Relaxed crystal structures

NiFeNbO4F2 (Pm), relaxed in r2SCAN+U:
{"group": "Pm", "cell": {"a": 4.686, "b": 3.07, "c": 14.022, "beta": 90.35}, "sites": [["Ni", "1a", 0, 0, 0], ["Ni", "1b", 0.4931, 0.5, 0.8321], ["Fe", "1a", 0.9707, 0, 0.6538], ["Fe", "1a", 0.9786, 0, 0.3204], ["Nb", "1b", 0.4832, 0.5, 0.1567], ["Nb", "1b", 0.4764, 0.5, 0.4912], ["O", "1a", 0.3006, 0, 0.2295], ["O", "1a", 0.2992, 0, 0.5651], ["O", "1a", 0.69, 0, 0.1016], ["O", "1a", 0.6851, 0, 0.4361], ["O", "1b", 0.1902, 0.5, 0.3997], ["O", "1b", 0.2021, 0.5, 0.0633], ["O", "1b", 0.7922, 0.5, 0.2669], ["O", "1b", 0.7918, 0.5, 0.6], ["F", "1a", 0.295, 0, 0.8933], ["F", "1a", 0.6966, 0, 0.7649], ["F", "1b", 0.1832, 0.5, 0.7299], ["F", "1b", 0.7974, 0.5, 0.9303]]}

Ni5ZrO4(BO3)2 (Pnma), relaxed in r2SCAN+U:
{"group": "Pnma", "cell": {"a": 9.327, "b": 6.125, "c": 12.354}, "sites": [["Ni", "4a", 0, 0, 0], ["Ni", "4c", 0.0062, 0.25, 0.502], ["Ni", "8d", 0.0014, -0.0064, 0.2833], ["Zr", "4c", 0.2389, 0.25, 0.1184], ["Ni", "4c", 0.2387, 0.75, 0.1138], ["B", "4c", 0.7785, 0.25, 0.1348], ["B", "4c", 0.7734, 0.75, 0.144], ["O", "8d", 0.1015, -0.0005, 0.144], ["O", "8d", 0.8891, 0.0045, 0.4239], ["O", "4c", 0.8553, 0.25, 0.2321], ["O", "4c", 0.8484, 0.75, 0.2396], ["O", "4c", 0.8534, 0.25, 0.0391], ["O", "4c", 0.8479, 0.75, 0.0457], ["O", "4c", 0.1311, 0.25, 0.359], ["O", "4c", 0.1254, 0.75, 0.3573]]}

PbNi(BO3)2 (R-3), relaxed in r2SCAN+U:
{"group": "R-3", "cell": {"a": 4.786, "c": 15.158}, "sites": [["Pb", "3a", 0, 0, 0], ["Ni", "3b", 0, 0, 0.5], ["B", "6c", 0, 0, 0.2478], ["O", "18f", 0.0151, 0.2946, 0.2483]]}
